Relaxed structures from a DFT study of Mn at the Σ13 (431)[-111] symmetric tilt grain boundary in fcc Cu

They can include metastable forms and reference structures, such as a clean host or a free molecule. Learned potentials proposed many of the starting structures, and made any amorphous part.

A slab (Cu203Mn, net moment 4.6 μB), relaxed in r2SCAN with the first 30 atoms held:
204
Lattice="8.2576 5.2632 0 -2.0644 10.5264 0 0 0 36.46" pbc="T T F"
Cu -0.029 3.389 15.951
Cu 2.035 8.652 15.951
Cu 4.101 13.914 15.951
Cu 2.105 2.071 16.213
Cu 4.17 7.334 16.213
Cu 6.234 12.597 16.213
Cu 0.033 5.803 16.358
Cu 6.226 5.803 16.358
Cu 2.098 11.066 16.358
Cu -0.005 1.479 17.526
Cu 4.051 5.285 17.508
Cu 2.059 6.742 17.526
Cu -0.078 10.548 17.508
Cu 6.115 10.548 17.508
Cu 4.125 12.004 17.526
Cu 4.105 2.859 17.551
Cu 1.799 4.215 17.596
Cu -0.025 8.122 17.551
Cu 6.169 8.122 17.551
Cu 3.864 9.479 17.596
Cu 5.928 14.742 17.596
Cu 0.005 5.762 18.693
Cu 6.199 5.762 18.693
Cu 2.071 11.025 18.693
Cu 2.086 2.026 18.859
Cu 4.151 7.29 18.859
Cu 6.215 12.553 18.859
Cu -0.052 3.346 19.14
Cu 2.012 8.609 19.14
Cu 4.077 13.871 19.14
Cu 4.179 4.805 6.5
Cu 0.049 10.068 6.5
Cu 6.243 10.068 6.5
Cu 0.023 3.395 6.797
Cu 2.087 8.658 6.797
Cu 4.152 13.921 6.797
Cu 2.077 1.968 7.096
Cu 4.142 7.232 7.096
Cu 6.207 12.495 7.096
Cu 0.024 5.815 7.393
Cu 6.217 5.815 7.394
Cu 2.088 11.078 7.393
Cu 2.078 4.388 7.723
Cu 4.143 9.651 7.724
Cu 6.207 14.914 7.724
Cu 4.134 2.943 8.06
Cu 0.005 8.206 8.06
Cu 6.198 8.206 8.061
Cu 0.007 1.532 8.405
Cu 2.071 6.795 8.405
Cu 4.136 12.059 8.405
Cu 4.132 5.411 8.816
Cu 0.003 10.674 8.816
Cu 6.197 10.674 8.816
Cu 0.019 3.983 9.158
Cu 6.213 3.983 9.158
Cu 2.084 9.246 9.158
Cu 2.08 2.578 9.514
Cu 4.144 7.841 9.514
Cu 6.208 13.104 9.514
Cu 0.03 6.421 9.843
Cu 6.223 6.421 9.844
Cu 2.094 11.684 9.843
Cu 2.087 5.005 10.208
Cu 4.152 10.268 10.208
Cu 6.216 15.531 10.208
Cu 4.146 3.578 10.53
Cu 0.017 8.841 10.53
Cu 6.21 8.841 10.53
Cu 0.024 2.166 10.908
Cu 2.089 7.429 10.908
Cu 4.153 12.693 10.908
Cu 4.16 6.02 11.251
Cu 0.031 11.283 11.251
Cu 6.224 11.283 11.251
Cu 0.026 4.591 11.588
Cu 6.22 4.591 11.589
Cu 2.091 9.854 11.589
Cu 2.078 3.181 11.971
Cu 4.143 8.445 11.972
Cu 6.207 13.708 11.972
Cu 0.035 7.025 12.297
Cu 6.228 7.025 12.297
Cu 2.099 12.288 12.297
Cu 0.043 0.35 12.669
Cu 2.107 5.614 12.669
Cu 4.172 10.877 12.669
Cu 4.144 4.175 12.952
Cu 0.015 9.439 12.953
Cu 6.208 9.439 12.953
Cu 0.021 2.776 13.397
Cu 2.085 8.039 13.398
Cu 4.15 13.302 13.397
Cu 2.11 1.381 13.715
Cu 4.174 6.644 13.716
Cu 6.239 11.908 13.715
Cu 0.048 5.193 14.009
Cu 6.241 5.193 14.01
Cu 2.112 10.457 14.009
Cu 2.054 3.798 14.466
Cu 4.118 9.061 14.466
Cu 6.182 14.325 14.466
Cu 0.032 7.639 14.771
Cu 6.225 7.64 14.771
Cu 2.096 12.902 14.771
Cu 0.076 0.945 15.132
Cu 2.14 6.208 15.132
Cu 4.204 11.471 15.132
Cu 4.162 4.746 15.293
Cu 0.033 10.009 15.293
Cu 6.226 10.01 15.293
Cu 4.115 4.693 19.723
Cu -0.013 9.958 19.725
Cu 6.18 9.958 19.724
Cu 0.041 0.892 19.916
Cu 2.105 6.155 19.912
Cu 4.17 11.42 19.914
Cu 0.003 7.591 20.291
Cu 6.196 7.592 20.291
Cu 2.068 12.853 20.293
Cu 2.022 3.75 20.602
Cu 4.087 9.016 20.599
Cu 6.152 14.278 20.603
Cu 0.005 5.144 21.044
Cu 6.199 5.144 21.047
Cu 2.07 10.408 21.045
Cu 2.074 1.324 21.342
Cu 4.138 6.588 21.337
Cu 6.203 11.853 21.339
Cu -0.008 2.721 21.668
Cu 2.056 7.986 21.665
Cu 4.121 13.248 21.671
Cu 4.113 4.126 22.087
Cu -0.016 9.391 22.09
Cu 6.177 9.391 22.087
Cu 0.007 0.298 22.389
Cu 2.07 5.561 22.38
Cu 4.135 10.826 22.383
Cu -0.001 6.975 22.757
Cu 6.194 6.974 22.757
Cu 2.065 12.237 22.761
Cu 2.05 3.128 23.09
Cu 4.114 8.393 23.084
Cu 6.18 13.656 23.093
Cu -0.007 4.539 23.464
Cu 6.187 4.537 23.468
Cu 2.058 9.805 23.465
Cu 4.124 5.963 23.796
Cu -0.002 11.23 23.808
Cu 6.189 11.23 23.8
Cu -0.004 2.118 24.145
Cu 2.057 7.382 24.135
Cu 4.124 12.642 24.148
Cu 4.118 3.528 24.516
Cu -0.012 8.797 24.517
Cu 6.182 8.793 24.511
Cu 2.056 4.952 24.839
Cu 4.122 10.216 24.843
Cu 6.188 15.478 24.855
Cu -0.008 6.368 25.205
Cu 6.186 6.363 25.202
Cu 2.061 11.633 25.217
Cu 4.114 7.779 25.543
Cu 2.054 2.521 25.56
Cu 6.179 13.041 25.563
Cu -0.014 3.935 25.915
Cu 2.051 9.203 25.908
Cu 4.116 14.455 25.918
Cu 4.117 5.352 26.251
Cu -0.008 10.631 26.268
Cu 6.18 10.619 26.255
Cu -0.01 1.515 26.605
Cu 2.057 6.774 26.59
Cu 4.12 12.034 26.616
Cu 6.172 8.183 26.942
Cu 4.112 2.925 26.979
Cu -0.019 8.2 26.951
Cu 2.049 4.348 27.279
Cu 4.113 9.599 27.278
Cu 6.188 14.868 27.292
Cu -0.029 5.769 27.638
Cu 6.164 5.751 27.635
Cu 2.031 11.035 27.668
Cu 4.1 7.15 28.03
Cu 2.03 1.912 28.066
Cu 6.171 12.405 28.067
Cu -0.045 3.305 28.393
Cu 2.041 8.558 28.354
Cu 4.108 13.81 28.393
Cu 4.09 4.768 28.738
Cu 6.173 9.985 28.721
Cu -0.01 10.031 28.754
Cu -0.016 0.908 29.059
Cu 2.043 6.202 29.058
Cu 4.133 11.397 29.072
Cu -0.011 7.618 29.363
Cu 6.171 7.559 29.356
Cu 1.984 3.822 29.65
Cu 4.137 8.974 29.645
Mn 2.049 12.869 29.607
Cu 6.184 14.282 29.657
Cu 6.196 5.13 29.954
Cu -0.031 5.207 29.959
Cu 2.11 10.314 29.985

A slab (Cu203Mn, net moment 4.7 μB), relaxed in r2SCAN with the first 30 atoms held:
204
Lattice="8.2576 5.2632 0 -2.0644 10.5264 0 0 0 36.46" pbc="T T F"
Cu -0.029 3.389 15.951
Cu 2.035 8.652 15.951
Cu 4.101 13.914 15.951
Cu 2.105 2.071 16.213
Cu 4.17 7.334 16.213
Cu 6.234 12.597 16.213
Cu 0.033 5.803 16.358
Cu 6.226 5.803 16.358
Cu 2.098 11.066 16.358
Cu -0.005 1.479 17.526
Cu 4.051 5.285 17.508
Cu 2.059 6.742 17.526
Cu -0.078 10.548 17.508
Cu 6.115 10.548 17.508
Cu 4.125 12.004 17.526
Cu 4.105 2.859 17.551
Cu 1.799 4.215 17.596
Cu -0.025 8.122 17.551
Cu 6.169 8.122 17.551
Cu 3.864 9.479 17.596
Cu 5.928 14.742 17.596
Cu 0.005 5.762 18.693
Cu 6.199 5.762 18.693
Cu 2.071 11.025 18.693
Cu 2.086 2.026 18.859
Cu 4.151 7.29 18.859
Cu 6.215 12.553 18.859
Cu -0.052 3.346 19.14
Cu 2.012 8.609 19.14
Cu 4.077 13.871 19.14
Cu 4.171 4.81 6.499
Cu 0.042 10.073 6.499
Cu 6.236 10.073 6.499
Cu 0.016 3.4 6.796
Cu 2.08 8.663 6.796
Cu 4.145 13.926 6.796
Cu 2.071 1.974 7.095
Cu 4.135 7.237 7.095
Cu 6.199 12.5 7.095
Cu 0.017 5.82 7.393
Cu 6.21 5.82 7.393
Cu 2.081 11.083 7.393
Cu 2.072 4.392 7.723
Cu 4.136 9.655 7.724
Cu 6.2 14.919 7.723
Cu 4.127 2.947 8.06
Cu -0.002 8.211 8.06
Cu 6.191 8.21 8.06
Cu 0.001 1.537 8.404
Cu 2.065 6.8 8.404
Cu 4.129 12.063 8.404
Cu 4.126 5.415 8.816
Cu -0.003 10.678 8.816
Cu 6.191 10.678 8.816
Cu 0.014 3.987 9.157
Cu 6.207 3.987 9.158
Cu 2.078 9.25 9.157
Cu 2.074 2.582 9.514
Cu 4.138 7.845 9.514
Cu 6.203 13.108 9.514
Cu 0.024 6.425 9.843
Cu 6.218 6.425 9.843
Cu 2.089 11.688 9.843
Cu 2.082 5.008 10.207
Cu 4.147 10.271 10.208
Cu 6.211 15.535 10.207
Cu 4.141 3.582 10.53
Cu 0.012 8.845 10.53
Cu 6.205 8.845 10.53
Cu 0.02 2.169 10.907
Cu 2.084 7.433 10.908
Cu 4.149 12.696 10.908
Cu 4.155 6.023 11.251
Cu 0.026 11.286 11.25
Cu 6.22 11.286 11.25
Cu 0.022 4.594 11.588
Cu 6.216 4.594 11.589
Cu 2.087 9.857 11.588
Cu 2.075 3.184 11.971
Cu 4.139 8.447 11.972
Cu 6.203 13.711 11.972
Cu 0.031 7.028 12.297
Cu 6.225 7.027 12.297
Cu 2.096 12.291 12.297
Cu 0.04 0.353 12.669
Cu 2.104 5.616 12.669
Cu 4.169 10.879 12.669
Cu 4.141 4.177 12.952
Cu 0.012 9.441 12.952
Cu 6.205 9.441 12.952
Cu 0.019 2.778 13.397
Cu 2.083 8.041 13.397
Cu 4.148 13.304 13.398
Cu 2.108 1.383 13.715
Cu 4.172 6.646 13.716
Cu 6.236 11.909 13.715
Cu 0.046 5.195 14.009
Cu 6.24 5.195 14.009
Cu 2.111 10.458 14.009
Cu 2.052 3.8 14.466
Cu 4.116 9.062 14.467
Cu 6.181 14.326 14.466
Cu 0.03 7.641 14.772
Cu 6.224 7.64 14.771
Cu 2.095 12.903 14.771
Cu 0.075 0.946 15.131
Cu 2.139 6.209 15.132
Cu 4.204 11.472 15.132
Cu 4.161 4.747 15.293
Cu 0.032 10.011 15.293
Cu 6.226 10.01 15.293
Cu 4.115 4.695 19.724
Cu -0.014 9.958 19.724
Cu 6.179 9.959 19.724
Cu 0.04 0.893 19.913
Cu 2.105 6.156 19.914
Cu 4.169 11.42 19.915
Cu 0.002 7.591 20.292
Cu 6.195 7.592 20.289
Cu 2.067 12.855 20.292
Cu 2.021 3.753 20.601
Cu 4.086 9.016 20.602
Cu 6.15 14.279 20.601
Cu 0.004 5.145 21.046
Cu 6.197 5.144 21.047
Cu 2.068 10.408 21.045
Cu 2.072 1.326 21.338
Cu 4.137 6.589 21.34
Cu 6.201 11.853 21.34
Cu -0.01 2.722 21.668
Cu 2.054 7.986 21.668
Cu 4.119 13.249 21.669
Cu 4.11 4.129 22.088
Cu -0.019 9.392 22.089
Cu 6.174 9.392 22.087
Cu 0.004 0.3 22.383
Cu 2.069 5.564 22.385
Cu 4.132 10.827 22.387
Cu -0.002 6.976 22.759
Cu 6.191 6.976 22.753
Cu 2.062 12.238 22.757
Cu 2.046 3.13 23.088
Cu 4.111 8.392 23.089
Cu 6.176 13.658 23.09
Cu -0.01 4.541 23.465
Cu 6.183 4.541 23.47
Cu 2.055 9.803 23.465
Cu 4.123 5.968 23.803
Cu -0.007 11.23 23.8
Cu 6.187 11.231 23.802
Cu -0.011 2.118 24.144
Cu 2.057 7.383 24.146
Cu 4.12 12.647 24.146
Cu 4.113 3.531 24.512
Cu -0.014 8.797 24.517
Cu 6.175 8.794 24.51
Cu 2.053 4.954 24.845
Cu 4.117 10.213 24.847
Cu 6.183 15.482 24.846
Cu -0.008 6.371 25.209
Cu 6.184 6.37 25.206
Cu 2.054 11.628 25.205
Cu 2.043 2.516 25.553
Cu 4.113 7.782 25.562
Cu 6.178 13.049 25.556
Cu -0.025 3.936 25.909
Cu 6.176 3.94 25.922
Cu 2.049 9.199 25.919
Cu 4.112 5.36 26.253
Cu -0.017 10.623 26.26
Cu 6.175 10.623 26.254
Cu -0.015 1.515 26.612
Cu 2.058 6.779 26.611
Cu 4.118 12.038 26.601
Cu 4.104 2.922 26.939
Cu 6.171 8.195 26.947
Cu -0.02 8.197 26.956
Cu 2.028 4.335 27.276
Cu 4.11 9.603 27.296
Cu 6.173 14.876 27.288
Cu -0.037 5.766 27.639
Cu 2.032 11.029 27.644
Cu 6.155 5.763 27.665
Cu 6.161 12.421 28.047
Cu 2.036 1.886 28.059
Cu 4.104 7.146 28.079
Cu -0.027 3.302 28.387
Cu 2.035 8.564 28.399
Cu 4.096 13.832 28.393
Cu 4.071 4.726 28.695
Cu -0.023 10.011 28.742
Cu 6.168 10.027 28.73
Cu -0.031 0.906 29.077
Cu 2.045 6.167 29.059
Cu 4.114 11.444 29.061
Cu -0.018 7.582 29.363
Cu 6.186 7.627 29.36
Cu 2.049 12.863 29.371
Cu 6.184 14.277 29.647
Cu 2.044 3.752 29.657
Cu 4.118 9.027 29.664
Cu 0.008 5.154 29.958
Cu 2.078 10.431 29.96
Mn 6.088 5.149 30.164
